Relaxed structures: MoTeS on HfNI

In the stack, the two sheets are strained by up to about 3% to share a cell.

The stack (Hf14I14Mo9N14S9Te9), relaxed in r2SCAN+rVV10:
69
Lattice="9.9089 0 0 4.9545 8.5814 0 0 0 27.8444" pbc="T T F"
I 2.123 0.409 7.032
I 8.493 1.634 7.032
I 4.954 2.86 7.032
I 11.324 4.087 7.032
I 7.786 5.312 7.032
I 4.247 6.538 7.032
I 10.616 7.764 7.032
Hf 0 0 9.214
Hf 6.37 1.226 9.213
Hf 2.831 2.452 9.213
Hf 9.201 3.678 9.214
Hf 5.662 4.904 9.213
Hf 12.033 6.129 9.213
Hf 8.493 7.356 9.214
N 4.248 0.817 9.598
N 10.616 2.043 9.599
N 7.078 3.27 9.598
N 3.538 4.494 9.598
N 9.909 5.721 9.598
N 6.37 6.947 9.598
N 12.74 8.172 9.598
N 0 0 11.323
N 6.371 1.228 11.321
N 2.833 2.452 11.321
N 9.2 3.677 11.322
N 5.66 4.903 11.32
N 12.033 6.128 11.321
N 8.492 7.356 11.322
Hf 4.247 0.818 11.71
Hf 10.617 2.043 11.712
Hf 7.077 3.269 11.711
Hf 3.539 4.495 11.711
Hf 9.909 5.721 11.709
Hf 6.369 6.946 11.711
Hf 12.74 8.173 11.711
I 2.125 0.415 13.888
I 8.495 1.633 13.893
I 4.959 2.862 13.893
I 11.319 4.079 13.884
I 7.778 5.318 13.882
I 4.246 6.535 13.89
I 10.623 7.763 13.873
S 3.609 2.075 17.462
S 6.912 2.076 17.461
S 10.223 2.077 17.46
S 5.267 4.936 17.46
S 8.576 4.935 17.473
S 11.876 4.945 17.47
S 6.916 7.791 17.466
S 10.215 7.798 17.481
S 13.52 7.803 17.464
Mo 0.31 0.17 18.949
Mo 1.962 3.032 18.95
Mo 5.263 3.03 18.949
Mo 8.568 3.027 18.95
Mo 3.609 0.17 18.954
Mo 6.915 0.172 18.953
Mo 3.617 5.894 18.951
Mo 6.917 5.888 18.952
Mo 10.221 5.891 18.958
Te 3.612 2.078 20.863
Te 6.914 2.078 20.863
Te 10.219 2.076 20.861
Te 5.264 4.936 20.863
Te 8.567 4.935 20.866
Te 11.873 4.937 20.865
Te 6.913 7.797 20.864
Te 10.218 7.799 20.867
Te 13.522 7.799 20.863
